Relaxed surfaces of Ni3SiGe5 (P3m1)

Miller indices refer to the conventional cell with roughly a = 4.0 Å, c = 9.8 Å. A slab's termination, or an adsorbate's site, needn't be the most stable one. Unless it was free, the lattice is the bulk crystal's, which may come from another functional.

A (0001) slab (5 Ge, 3 Ni and 1 Si atoms), relaxed in RPBE with the first 5 atoms held:
9
Lattice="4.0617 0 0 -2.0309 3.5176 0 0 0 22.2824" pbc="T T F"
Ge 0 2.345 5.803
Ni 0 0 6.606
Si 2.031 1.173 7.314
Ge 0 0 8.981
Ni 2.031 1.173 9.773
Ge 0 2.345 10.65
Ge 2.031 1.173 12.352
Ni 0 2.345 13.116
Ge 0 0 13.961

A (0001) slab with CO added as an adsorbate (1 C, 15 Ge, 9 Ni, 1 O and 3 Si atoms), relaxed in RPBE with the first 15 atoms held:
29
Lattice="0 7.0352 0 -6.0926 3.5176 0 0 0 22.2824" pbc="T T F"
Ge -4.062 2.345 5.803
Ge 0 2.345 5.803
Ge -2.031 5.863 5.803
Ni 0 0 6.606
Ni -2.031 3.518 6.606
Ni -4.062 7.035 6.606
Si -2.031 1.173 7.314
Si -4.062 4.69 7.314
Si 0 4.69 7.314
Ge 0 0 8.981
Ge -2.031 3.518 8.981
Ge -4.062 7.035 8.981
Ni -2.031 1.173 9.773
Ni -4.062 4.69 9.773
Ni 0 4.69 9.773
Ge -4.062 2.345 10.658
Ge -2.031 5.863 10.658
Ge 0 2.345 10.778
Ge -1.971 1.207 12.354
Ge 0 4.621 12.354
Ge -4.122 4.725 12.354
Ni -4.062 2.345 13.058
Ni -2.031 5.863 13.058
Ni 0 2.345 13.455
Ge -2.21 3.621 14.053
Ge 0 6.828 14.053
Ge -3.882 7.139 14.053
C 0 2.345 15.252
O 0 2.345 16.418

A (0001) slab with CO added as an adsorbate (1 C, 15 Ge, 9 Ni, 1 O and 3 Si atoms), relaxed in RPBE with the first 15 atoms held:
29
Lattice="0 7.0352 0 -6.0926 3.5176 0 0 0 22.2824" pbc="T T F"
Ge 0 0 5.795
Ge -2.031 3.518 5.795
Ge -4.062 7.035 5.795
Ni -4.062 2.345 6.64
Ni 0 2.345 6.64
Ni -2.031 5.863 6.64
Ge -2.031 1.173 7.415
Ge -4.062 4.69 7.415
Ge 0 4.69 7.415
Ge -4.062 2.345 9.101
Ge 0 2.345 9.101
Ge -2.031 5.863 9.101
Ni -2.031 1.173 10.01
Ni -4.062 4.69 10.01
Ni 0 4.69 10.01
Ge -2.031 3.518 10.763
Ge -4.062 7.035 10.763
Ge 0 0 10.949
Si -1.996 1.153 12.454
Si -4.097 4.67 12.454
Si 0 4.73 12.453
Ni -2.031 3.518 13.099
Ni -4.062 7.035 13.099
Ni -0.001 7.034 13.446
Ge -3.899 2.251 14.052
Ge 0 2.532 14.052
Ge -2.194 5.769 14.052
C -0.001 7.033 15.263
O -0.001 7.033 16.426
